Co4SSe2Te (C222)

Co4SSe2Te was built from Mg4SSe2Te (P-4m2; itself a constructed crystal) by rearranging the S and Te atoms into a pattern of space group C222, then replacing Mg by Co.

The geometry is from r2SCAN (VASP, 450 eV cutoff) under symmetry constraints. Values from PBEsol (VASP) and the machine-learned potential PET-OMat-S follow a separate relaxation.

Computing times, on virtual CPUs of a shared Intel Xeon server
Method | k-points | One run
r2SCAN (VASP) | 6×6×3 | 7.8 min on 16 CPUs
PBEsol (VASP) | 6×6×3 | 2.9 min on 12 CPUs
HSE06 (VASP) | 3×3×2 | 49 min on 16 CPUs
PET-OMat-S | n/a | under 1 s on 1 CPU
One run is the wall time to compute the 24-atom cell from scratch, at fixed geometry with those k-points, plus any analysis of its bands, orbitals and charges, which differs between methods.

A machine-learned potential finds that this structure, once disturbed, distorts and gains at least 34 meV per atom. The properties listed below are for a state with no moment on Co. The formation energy's elemental references include the S8 molecule. The density of states is a broadened average over interpolated bands, and can be 20% or more from the value at the Fermi level itself.

data_Co4SSe2Te
_symmetry_space_group_name_H-M 'C222'
_symmetry_Int_Tables_number 21
_cell_length_a 5.534
_cell_length_b 14.521
_cell_length_c 10.2
_cell_angle_alpha 90
_cell_angle_beta 90
_cell_angle_gamma 90
loop_
_atom_site_label
_atom_site_fract_x
_atom_site_fract_y
_atom_site_fract_z
Co1 0.2544 0.1071 0.1288
Co2 0.25 0.75 0.1027
Co3 0.2675 0.0564 0.6193
Co4 0.25 0.25 0.3335
S1 0 0 0.5
Te1 0 0.3307 0.5
Se1 0 0.5 0.2199
Se2 0.0507 0.1599 0.7416
Te2 0 0 0
S2 0 0.3344 0

Formation energy (eV/atom): r2SCAN gives −0.092, PBEsol gives −0.184, PET-OMat-S gives −0.137
Volume per atom (Å³): r2SCAN gives 17.08, PBEsol gives 16.38, PET-OMat-S gives 17.39
Density of states within 0.4 eV of E_F (states/eV per atom): r2SCAN gives 0.81, PBEsol gives 0.83

It has no band gap in r2SCAN, and the states at the Fermi level are mainly Co d.

At 0 K, PET-OMat-S finds it unstable, with imaginary vibration at the zone centre (down to 92i cm⁻¹).